Relaxed surfaces of Sc5B8Bi2 (P-6m2)

Miller indices refer to the conventional cell with roughly a = 3.2 Å, c = 22.6 Å. A slab's termination, or an adsorbate's site, needn't be the most stable one. Unless it was free, the lattice is the bulk crystal's, which may come from another functional.

A (0001) slab (8 B, 2 Bi and 5 Sc atoms), relaxed in r2SCAN+rVV10:
15
Lattice="3.1967 0 0 -1.5984 2.7684 0 0 0 33.9484" pbc="T T F"
Bi 0 1.846 7.456
Sc 0 0 10.046
B 1.598 0.923 11.696
B 0 1.846 11.711
Sc 0 0 13.487
B 1.598 0.923 15.223
B 0 1.846 15.221
Sc 0 0 16.974
B 1.598 0.923 18.725
B 0 1.846 18.727
Sc 0 0 20.462
B 0 1.846 22.237
B 1.598 0.923 22.252
Sc 0 0 23.902
Bi 0 1.846 26.492

A (10-13) slab (40 B, 10 Bi and 25 Sc atoms), relaxed in r2SCAN+rVV10 with the first 26 atoms held:
75
Lattice="3.1967 0 0 1.5984 24.5458 0 0 0 27.6805" pbc="T T F"
Bi 3.197 11.524 11.486
Sc 1.598 14.282 11.497
B 1.598 19.775 11.511
B 3.197 2.467 12.152
Sc 1.598 0.471 12.415
B 3.197 19.463 12.379
Bi 1.598 6.777 12.721
Sc 1.598 17.517 12.66
B 1.598 23.072 12.696
B 3.197 15.537 12.929
Sc 1.598 3.706 13.578
B 3.197 22.759 13.564
B 1.598 15.209 13.792
Sc 1.598 20.799 13.84
B 3.197 1.828 13.883
Bi 1.598 10.587 14.091
Sc 3.197 13.345 14.102
B 3.197 18.839 14.116
B 1.598 1.531 14.757
B 1.598 18.526 14.984
Sc 1.598 24.08 15.02
Bi 3.197 5.84 15.326
Sc 3.197 16.581 15.265
B 3.197 22.135 15.301
B 1.598 14.6 15.534
Sc 3.197 2.77 16.183
Bi 1.598 7.83 6.628
Sc 1.598 19.275 7.553
B 3.197 0.123 7.879
Sc 1.598 5.134 8.003
B 3.197 17.578 7.999
B 3.197 24.523 8.308
Bi 1.598 12.651 8.648
B 1.598 17.159 8.685
Sc 1.598 22.474 8.676
Sc 3.197 15.294 8.847
B 3.197 3.732 8.917
B 3.197 20.619 9.022
Bi 3.197 7.619 9.482
B 1.598 3.411 9.644
Sc 3.197 1.456 9.836
B 1.598 20.348 9.831
B 3.197 23.952 10.104
Sc 3.197 18.424 10.174
B 1.598 16.448 10.368
Sc 3.197 4.715 11.022
B 1.598 23.672 10.958
B 3.197 16.111 11.206
B 1.598 2.766 11.316
Sc 3.197 21.726 11.254
B 1.598 21.832 16.127
B 3.197 14.259 16.354
Sc 3.197 19.875 16.418
B 1.598 0.915 16.462
Sc 1.598 12.288 16.663
B 1.598 17.927 16.719
B 3.197 0.617 17.314
Bi 3.197 9.539 17.341
Sc 3.197 23.177 17.5
B 3.197 17.647 17.571
Sc 1.598 15.584 17.845
B 1.598 21.255 17.828
B 3.197 13.646 18.018
Bi 1.598 4.68 18.226
B 3.197 20.983 18.64
B 1.598 13.313 18.731
Sc 1.598 1.739 18.798
Sc 1.598 19.129 18.993
B 1.598 24.442 19.002
B 3.197 17.079 19.367
Sc 3.197 11.935 19.67
B 3.197 24.017 19.677
B 1.598 16.931 19.796
Sc 1.598 22.315 20.118
Bi 1.598 9.286 20.223

A (10-13) slab (56 B, 14 Bi and 35 Sc atoms), relaxed in r2SCAN+rVV10 with the first 27 atoms held:
105
Lattice="3.1967 0 0 1.5984 24.5458 0 0 0 32.8908" pbc="T T F"
Bi 1.598 10.587 14.091
Sc 3.197 13.345 14.102
B 3.197 18.839 14.116
B 1.598 1.531 14.757
B 1.598 18.526 14.984
Sc 1.598 24.08 15.02
Bi 3.197 5.84 15.326
Sc 3.197 16.581 15.265
B 3.197 22.135 15.301
B 1.598 14.6 15.534
Sc 3.197 2.77 16.183
B 1.598 21.822 16.17
B 3.197 14.272 16.397
Sc 3.197 19.862 16.445
B 1.598 0.891 16.488
Bi 3.197 9.651 16.696
Sc 1.598 12.409 16.707
B 1.598 17.902 16.721
B 3.197 0.594 17.362
B 3.197 17.59 17.59
Sc 3.197 23.144 17.625
Bi 1.598 4.903 17.931
Sc 1.598 15.644 17.871
B 1.598 21.198 17.906
B 3.197 13.663 18.139
Sc 1.598 1.833 18.789
B 3.197 20.886 18.775
Bi 1.598 7.682 6.459
Sc 1.598 19.268 7.599
B 3.197 0.097 7.897
Sc 1.598 5.056 7.959
B 3.197 17.571 8.033
B 3.197 24.494 8.325
Bi 1.598 12.634 8.483
B 1.598 17.147 8.706
Sc 1.598 22.447 8.713
B 3.197 3.685 8.916
Sc 3.197 15.285 8.87
B 3.197 20.597 9.079
Bi 3.197 7.578 9.328
B 1.598 3.381 9.65
Sc 3.197 1.432 9.858
B 1.598 20.326 9.89
B 3.197 23.926 10.122
Sc 3.197 18.408 10.22
B 1.598 16.418 10.383
Sc 3.197 4.706 11.006
B 1.598 23.656 10.977
Bi 3.197 11.524 11.235
B 3.197 16.084 11.222
B 1.598 2.755 11.331
Sc 3.197 21.706 11.291
Sc 1.598 14.239 11.479
B 1.598 19.746 11.598
B 3.197 2.458 12.191
Sc 1.598 0.473 12.416
B 3.197 19.449 12.443
Bi 1.598 6.89 12.532
Sc 1.598 17.483 12.693
B 1.598 23.063 12.715
B 3.197 15.493 12.933
Sc 1.598 3.725 13.57
B 3.197 22.758 13.577
B 1.598 15.185 13.79
B 3.197 1.827 13.896
Sc 1.598 20.798 13.873
B 1.598 13.329 18.987
Sc 1.598 18.923 19.018
B 1.598 24.519 19.098
Sc 3.197 11.439 19.317
B 3.197 16.962 19.313
Bi 1.598 8.607 19.52
B 3.197 24.245 19.968
B 1.598 16.659 20.176
Sc 1.598 22.236 20.196
B 3.197 20.273 20.448
Sc 3.197 14.697 20.472
B 1.598 12.729 20.706
Bi 3.197 3.969 20.752
B 1.598 19.975 21.293
Sc 3.197 0.933 21.439
B 3.197 12.399 21.554
Sc 3.197 18.015 21.597
B 3.197 23.612 21.666
Sc 1.598 10.442 21.924
B 1.598 16.065 21.912
B 1.598 23.302 22.513
Bi 3.197 7.706 22.692
Sc 3.197 21.309 22.674
B 3.197 15.796 22.767
Sc 1.598 13.745 23.035
B 1.598 19.392 22.999
B 3.197 11.819 23.234
Bi 1.598 2.818 23.529
B 3.197 19.12 23.81
B 1.598 11.507 23.959
Sc 3.197 24.398 24.012
Sc 1.598 17.271 24.175
B 1.598 22.559 24.194
B 3.197 15.229 24.566
Sc 3.197 10.164 24.942
B 3.197 22.13 24.863
B 1.598 15.077 24.995
Sc 1.598 20.433 25.296
Bi 1.598 7.548 25.597

A (11-24) slab (56 B, 14 Bi and 35 Sc atoms), relaxed in r2SCAN+rVV10 with the first 53 atoms held:
105
Lattice="5.5369 0 0 0 23.9665 0 0 0 29.2241" pbc="T T F"
B 0.923 23.522 11.998
B 4.614 23.523 11.998
Bi 4.614 11.803 12.071
Sc 0 18.047 12.141
Sc 2.768 1.229 12.461
Bi 1.846 7.473 12.531
B 1.846 19.72 12.604
B 3.691 19.72 12.604
Sc 2.768 14.308 12.765
B 4.614 2.938 12.934
B 0.923 2.954 12.939
Sc 0 21.408 13.072
B 0.923 15.896 13.204
B 4.614 15.912 13.209
Sc 2.768 4.542 13.379
B 1.846 23.096 13.539
B 3.691 23.096 13.539
Bi 1.846 11.376 13.612
Sc 2.768 17.621 13.682
Sc 0 0.803 14.002
Bi 4.614 7.047 14.072
B 0.923 19.294 14.145
B 4.614 19.294 14.145
Sc 0 13.881 14.305
B 1.846 2.511 14.475
B 3.691 2.527 14.479
Sc 2.768 20.982 14.612
B 1.846 15.486 14.749
B 3.691 15.47 14.745
Sc 0 4.116 14.919
B 0.923 22.67 15.079
B 4.614 22.67 15.079
Bi 4.614 10.95 15.152
Sc 0 17.195 15.222
Sc 2.768 0.376 15.542
Bi 1.846 6.621 15.612
B 1.846 18.867 15.685
B 3.691 18.868 15.685
Sc 2.768 13.455 15.846
B 0.923 2.101 16.02
B 4.614 2.085 16.015
Sc 0 20.555 16.152
B 0.923 15.044 16.285
B 4.614 15.059 16.29
Sc 2.768 3.689 16.459
B 1.846 22.243 16.62
B 3.691 22.243 16.62
Bi 1.846 10.524 16.693
Sc 2.768 16.768 16.763
Sc 0 23.916 17.083
Bi 4.614 6.194 17.153
B 0.923 18.441 17.226
B 4.614 18.441 17.226
Bi 1.856 13.563 7.133
Sc 0.039 15.927 8.01
Bi 4.674 12.951 8.525
B 1.944 17.214 8.795
B 3.613 17.209 8.795
Sc 5.533 18.959 9.04
Sc 2.787 15.153 9.632
B 1.95 20.524 9.754
B 3.589 20.529 9.755
Sc 5.534 22.274 9.956
B 0.916 16.773 10.158
B 4.637 16.789 10.16
Bi 1.826 12.259 10.255
B 3.588 23.865 10.649
Sc 2.775 18.453 10.678
B 1.95 23.868 10.65
Sc 5.535 1.661 10.866
B 0.902 20.148 11.085
B 4.636 20.15 11.085
Sc 0.003 14.723 11.194
B 1.939 3.309 11.543
B 3.608 3.316 11.554
Sc 2.768 21.818 11.605
Sc 0.054 4.857 11.682
B 1.844 16.326 11.689
B 3.698 16.31 11.682
B 1.844 1.671 17.535
B 3.698 1.687 17.542
Sc 0.054 13.14 17.542
Sc 2.768 20.146 17.619
B 1.939 14.689 17.681
B 3.608 14.681 17.67
Sc 0.003 3.274 18.03
B 0.902 21.816 18.139
B 4.636 21.813 18.139
Sc 5.535 16.336 18.358
Sc 2.775 23.51 18.547
B 1.95 18.095 18.574
B 3.588 18.099 18.575
Bi 1.826 5.738 18.969
B 0.916 1.224 19.066
B 4.637 1.208 19.064
Sc 5.534 19.689 19.268
B 1.95 21.44 19.47
B 3.589 21.435 19.47
Sc 2.787 2.844 19.592
Sc 5.533 23.004 20.184
B 1.944 0.783 20.429
B 3.613 0.788 20.429
Bi 4.674 5.046 20.699
Sc 0.039 2.07 21.214
Bi 1.856 4.434 22.091

A (11-23) slab (56 B, 14 Bi and 35 Sc atoms), relaxed in r2SCAN+rVV10 with the first 45 atoms held:
105
Lattice="5.5369 0 0 2.7684 23.5905 0 0 0 28.1618" pbc="T T F"
Sc 5.537 18.552 11.807
B 1.846 3.851 12.02
B 3.691 3.867 12.023
Bi 4.614 12.316 12.145
B 3.691 20.251 12.16
B 7.383 20.251 12.16
Sc 5.537 5.481 12.359
Sc 5.537 21.966 12.516
Sc 2.768 14.861 12.673
B 0.923 0.09 12.872
B 4.614 0.09 12.872
Bi 1.846 8.026 12.887
B 4.614 16.491 13.012
B 6.46 16.475 13.008
Sc 2.768 1.79 13.225
Sc 2.768 18.227 13.372
B 0.923 3.542 13.588
B 4.614 3.526 13.585
Bi 1.846 11.991 13.71
B 4.614 19.926 13.725
B 6.46 19.926 13.725
Sc 2.768 5.156 13.924
Sc 2.768 21.641 14.081
Sc 5.537 14.536 14.238
B 4.614 23.356 14.437
B 6.46 23.356 14.437
Bi 4.614 7.701 14.452
B 3.691 16.15 14.573
B 7.383 16.166 14.577
Sc 5.537 1.465 14.79
Sc 5.537 17.902 14.937
B 1.846 3.201 15.15
B 3.691 3.217 15.153
Bi 4.614 11.666 15.275
B 3.691 19.602 15.29
B 7.383 19.601 15.29
Sc 5.537 4.831 15.489
Sc 5.537 21.316 15.646
Sc 2.768 14.211 15.803
Bi 1.846 7.376 16.017
B 3.691 23.031 16.002
B 7.383 23.031 16.002
B 4.614 15.841 16.142
B 6.46 15.825 16.138
Sc 2.768 1.14 16.355
Bi 1.89 13.807 7.057
Sc 5.574 16.164 7.814
Bi 4.692 13.229 8.503
B 3.612 17.498 8.524
B 7.48 17.5 8.524
Sc 5.533 19.258 8.653
B 3.588 20.875 9.264
B 7.487 20.87 9.264
Sc 5.535 22.629 9.357
Sc 2.784 15.488 9.49
B 6.452 17.148 9.91
B 4.636 17.163 9.91
B 0.819 0.682 9.965
B 4.718 0.685 9.967
Sc 2.766 2.431 10.043
Sc 2.775 18.862 10.319
Bi 1.829 12.648 10.354
B 0.832 4.11 10.622
B 4.703 4.103 10.609
Sc 2.795 5.647 10.6
B 4.636 20.582 10.616
B 6.439 20.58 10.616
Sc 2.768 22.28 11.028
Sc 5.537 15.169 11.073
Bi 4.498 8.142 11.152
B 1.868 0.412 11.321
B 3.669 0.414 11.322
B 3.698 16.786 11.462
B 7.379 16.804 11.468
Sc 5.538 2.116 11.72
Sc 2.77 17.576 16.442
B 0.929 2.906 16.7
B 4.611 2.888 16.694
B 4.636 19.28 16.841
B 6.438 19.278 16.84
Bi 1.73 11.55 17.009
Sc 2.768 4.522 17.088
Sc 2.768 21.002 17.134
B 3.6 15.582 17.539
B 4.636 22.7 17.546
B 6.439 22.702 17.546
Sc 5.563 14.045 17.562
B 1.935 15.589 17.552
Sc 5.543 0.83 17.843
Bi 4.598 7.044 17.808
Sc 5.535 17.261 18.118
B 3.588 19.01 18.197
B 7.487 19.006 18.195
B 1.867 2.529 18.252
B 3.684 2.544 18.252
Sc 5.553 4.204 18.672
Sc 5.535 20.654 18.805
B 3.588 22.408 18.898
B 7.487 22.412 18.897
Sc 2.764 0.434 19.509
B 0.844 2.194 19.638
B 4.712 2.192 19.638
Bi 1.923 6.463 19.658
Sc 2.805 3.527 20.347
Bi 4.659 5.885 21.105

A (11-20) slab (56 B, 14 Bi and 35 Sc atoms), relaxed in r2SCAN+rVV10:
105
Lattice="5.5369 0 0 0 23.098 0 0 0 24.4902" pbc="T T F"
Bi 1.935 8.971 6.697
Bi 1.935 14.127 6.697
Sc 0.004 6.644 7.164
Sc 0.004 16.454 7.164
Sc 5.516 0 7.484
Sc 5.512 3.452 7.452
Sc 5.512 19.646 7.452
B 3.566 1.747 7.732
B 1.935 1.75 7.735
B 1.928 5.212 7.66
B 3.591 5.203 7.66
B 1.928 17.886 7.66
B 3.591 17.895 7.66
B 1.935 21.348 7.735
B 3.566 21.351 7.732
Bi 4.764 9.385 8.303
Bi 4.764 13.713 8.303
Sc 2.757 7.041 8.975
Sc 2.757 16.057 8.975
B 0.883 1.762 9.109
B 4.617 1.761 9.11
B 0.894 5.297 9.074
B 4.613 5.282 9.073
B 0.894 17.801 9.074
B 4.613 17.816 9.073
B 0.883 21.336 9.109
B 4.617 21.337 9.11
Sc 2.75 0 9.174
Sc 2.754 3.518 9.162
Sc 2.754 19.58 9.162
Bi 1.926 9.601 10.541
Bi 1.926 13.497 10.541
Sc 5.506 7.035 10.589
Sc 5.506 16.063 10.589
Sc 5.519 0 10.68
B 1.825 1.779 10.704
B 3.676 1.779 10.704
Sc 5.52 3.552 10.668
B 1.821 5.349 10.67
B 3.676 5.366 10.667
B 1.821 17.749 10.67
B 3.676 17.732 10.667
Sc 5.52 19.546 10.668
B 1.825 21.319 10.704
B 3.676 21.319 10.704
Sc 2.75 0 12.245
B 0.892 1.779 12.245
B 4.607 1.779 12.245
Sc 2.749 3.567 12.245
B 0.889 5.382 12.245
B 4.608 5.361 12.245
Sc 2.746 7.049 12.245
Bi 4.751 9.566 12.245
Bi 4.751 13.532 12.245
Sc 2.746 16.049 12.245
B 0.889 17.716 12.245
B 4.608 17.737 12.245
Sc 2.749 19.531 12.245
B 0.892 21.319 12.245
B 4.607 21.319 12.245
Sc 5.519 0 13.81
B 1.825 1.779 13.786
B 3.676 1.779 13.786
Sc 5.52 3.552 13.822
B 1.821 5.349 13.82
B 3.676 5.366 13.823
B 1.821 17.749 13.82
B 3.676 17.732 13.823
Sc 5.52 19.546 13.822
B 1.825 21.319 13.786
B 3.676 21.319 13.786
Sc 5.506 7.035 13.901
Bi 1.926 9.601 13.949
Bi 1.926 13.497 13.949
Sc 5.506 16.063 13.901
Sc 2.75 0 15.316
Sc 2.754 3.518 15.328
Sc 2.754 19.58 15.328
B 0.883 1.762 15.381
B 4.617 1.761 15.38
B 0.894 5.297 15.416
B 4.613 5.282 15.417
B 0.894 17.801 15.416
B 4.613 17.816 15.417
B 0.883 21.336 15.381
B 4.617 21.337 15.38
Sc 2.757 7.041 15.515
Sc 2.757 16.057 15.515
Bi 4.764 9.385 16.187
Bi 4.764 13.713 16.187
B 3.566 1.747 16.758
B 1.935 1.75 16.755
B 1.928 5.212 16.83
B 3.591 5.203 16.83
B 1.928 17.886 16.83
B 3.591 17.895 16.83
B 1.935 21.348 16.755
B 3.566 21.351 16.758
Sc 5.516 0 17.007
Sc 5.512 3.452 17.038
Sc 5.512 19.646 17.038
Sc 0.004 6.644 17.326
Sc 0.004 16.454 17.326
Bi 1.935 8.971 17.794
Bi 1.935 14.127 17.794

A (11-22) slab (56 B, 14 Bi and 35 Sc atoms), relaxed in r2SCAN+rVV10 with the first 38 atoms held:
105
Lattice="5.5369 0 0 0 23.3182 0 0 0 25.7428" pbc="T T F"
Sc 0 15.582 11.01
B 0.923 4.569 11.1
B 4.614 4.553 11.098
B 1.846 17.231 11.239
B 3.691 17.215 11.236
Sc 2.768 6.202 11.326
Sc 0 18.987 11.482
Bi 4.614 8.777 11.682
B 1.846 20.707 11.72
B 3.691 20.707 11.72
Sc 0 22.442 11.96
B 1.846 0.858 12.2
B 3.691 0.858 12.2
Bi 4.614 12.788 12.237
Sc 0 2.578 12.438
Sc 2.768 15.363 12.594
B 1.846 4.334 12.681
B 3.691 4.35 12.683
B 0.923 16.996 12.82
B 4.614 17.012 12.822
Sc 0 5.983 12.909
Sc 2.768 18.768 13.065
Bi 1.846 8.558 13.265
B 0.923 20.488 13.303
B 4.614 20.488 13.303
Sc 2.768 22.223 13.543
B 0.923 0.639 13.783
B 4.614 0.639 13.783
Bi 1.846 12.569 13.821
Sc 2.768 2.359 14.021
Sc 0 15.144 14.177
B 0.923 4.131 14.266
B 4.614 4.115 14.264
B 1.846 16.793 14.405
B 3.691 16.777 14.403
Sc 2.768 5.764 14.492
Sc 0 18.549 14.648
Bi 4.614 8.339 14.849
Bi 1.875 13.933 7.015
Sc 0.035 16.305 7.647
Sc 2.759 3.144 7.693
B 0.775 1.468 7.814
B 4.761 1.471 7.815
Sc 2.803 6.378 7.866
Bi 4.636 8.873 7.885
B 0.843 4.906 8.119
B 4.715 4.91 8.119
B 1.943 17.684 8.275
B 3.61 17.684 8.276
Sc 5.531 19.439 8.294
Bi 4.767 13.421 8.55
B 1.964 21.094 8.812
B 3.573 21.098 8.81
Sc 5.536 22.787 8.761
B 1.86 1.314 9.076
B 3.676 1.314 9.076
Sc 0.004 3.034 9.387
Sc 2.779 15.728 9.375
B 1.863 4.741 9.529
B 3.683 4.753 9.533
Bi 1.996 8.907 9.485
Sc 0.006 6.5 9.707
B 0.915 17.448 9.679
B 4.63 17.459 9.678
Sc 2.773 19.173 9.977
B 0.904 20.909 10.166
B 4.633 20.91 10.166
Sc 2.768 22.696 10.411
Bi 1.866 12.991 10.556
B 0.916 1.07 10.654
B 4.622 1.071 10.654
Sc 2.77 2.793 10.859
B 1.855 20.283 14.838
B 3.683 20.284 14.838
Sc 0 21.982 15.039
B 1.838 0.439 15.322
B 3.7 0.44 15.322
Sc 0.004 2.099 15.556
B 1.862 3.864 15.83
B 3.683 3.879 15.828
Sc 2.774 14.86 15.805
Bi 4.766 12.444 16.016
B 0.917 16.604 15.97
B 4.629 16.615 15.976
Sc 0.007 5.598 16.136
Sc 2.773 18.38 16.175
B 0.907 20.094 16.419
B 4.631 20.095 16.418
Sc 2.768 21.909 16.655
B 0.858 0.115 16.766
B 4.679 0.118 16.764
Bi 1.979 7.894 16.99
Sc 2.764 1.813 17.226
B 0.835 3.621 17.224
B 4.718 3.622 17.225
B 1.947 16.465 17.387
B 3.61 16.467 17.388
Bi 1.887 12.488 17.612
Sc 0.038 14.982 17.634
Sc 2.804 5.002 17.848
Sc 5.528 18.201 17.837
B 1.956 19.974 17.805
B 3.583 19.978 17.808
Sc 5.535 21.655 18.166
Bi 4.624 7.362 18.521

A (11-22) slab (56 B, 14 Bi and 35 Sc atoms), relaxed in r2SCAN+rVV10 with the first 40 atoms held:
105
Lattice="5.5369 0 0 0 23.3182 0 0 0 25.9454" pbc="T T F"
Sc 0 15.582 10.973
B 0.923 4.569 11.062
B 4.614 4.553 11.06
B 1.846 17.231 11.201
B 3.691 17.215 11.199
Sc 2.768 6.202 11.288
Sc 0 18.987 11.444
Bi 4.614 8.777 11.645
B 1.846 20.707 11.682
B 3.691 20.707 11.682
Sc 0 22.442 11.922
B 1.846 0.858 12.162
B 3.691 0.858 12.162
Bi 4.614 12.788 12.2
Sc 0 2.578 12.4
B 1.846 4.334 12.643
B 3.691 4.35 12.646
Sc 2.768 15.363 12.556
B 0.923 16.996 12.782
B 4.614 17.012 12.784
Sc 0 5.983 12.872
Sc 2.768 18.768 13.027
Bi 1.846 8.558 13.228
B 0.923 20.488 13.265
B 4.614 20.488 13.265
Sc 2.768 22.223 13.505
B 0.923 0.639 13.746
B 4.614 0.639 13.746
Bi 1.846 12.569 13.783
Sc 2.768 2.359 13.984
Sc 0 15.144 14.139
B 0.923 4.131 14.229
B 4.614 4.115 14.227
B 1.846 16.793 14.368
B 3.691 16.777 14.365
Sc 2.768 5.764 14.455
Sc 0 18.549 14.611
Bi 4.614 8.339 14.811
B 1.846 20.269 14.849
B 3.691 20.269 14.849
Bi 1.868 13.944 6.98
Sc 0.038 16.331 7.613
Sc 2.768 3.082 7.748
Sc 2.813 6.309 7.839
Bi 4.597 8.811 7.83
B 0.834 4.788 8.068
B 4.716 4.788 8.069
B 1.944 17.709 8.238
B 3.609 17.708 8.24
Sc 5.533 19.491 8.253
Bi 4.75 13.436 8.511
B 3.585 21.155 8.749
Sc 0.001 22.945 8.725
B 1.954 21.151 8.75
B 1.908 1.356 9.182
B 3.633 1.357 9.182
Sc 0.005 2.888 9.278
Sc 2.78 15.75 9.332
Bi 1.93 8.886 9.423
B 1.861 4.71 9.497
B 3.684 4.726 9.504
Sc 0.005 6.434 9.625
B 0.914 17.463 9.641
B 4.633 17.475 9.639
Sc 2.774 19.209 9.927
B 0.903 20.944 10.113
B 4.635 20.946 10.113
Sc 2.769 22.706 10.392
Bi 1.86 12.997 10.503
B 0.929 1.05 10.625
B 4.611 1.049 10.624
Sc 2.771 2.827 10.889
Sc 0 22.015 15.079
B 1.851 0.426 15.296
B 3.687 0.427 15.296
Sc 0.004 2.121 15.542
B 1.863 3.909 15.777
B 3.683 3.923 15.775
Sc 2.778 14.848 15.752
Bi 4.74 12.406 15.931
B 0.914 16.585 15.931
B 4.635 16.597 15.936
Sc 0.015 5.659 16.062
Sc 2.773 18.339 16.124
B 0.903 20.062 16.413
B 4.635 20.064 16.413
Sc 2.769 21.768 16.558
B 0.904 0.168 16.876
B 4.634 0.17 16.875
Bi 1.929 8.01 16.879
Sc 2.769 1.993 17.175
B 0.82 3.717 17.161
B 4.729 3.716 17.163
B 1.947 16.435 17.344
B 3.611 16.435 17.344
Bi 1.87 12.446 17.52
Sc 0.039 14.937 17.571
Sc 2.812 5.124 17.769
Sc 5.532 18.16 17.823
B 1.949 19.871 17.787
B 3.59 19.874 17.789
B 1.991 0.002 18.135
B 3.546 0.001 18.135
Sc 5.536 21.607 18.242
Bi 4.579 7.499 18.405
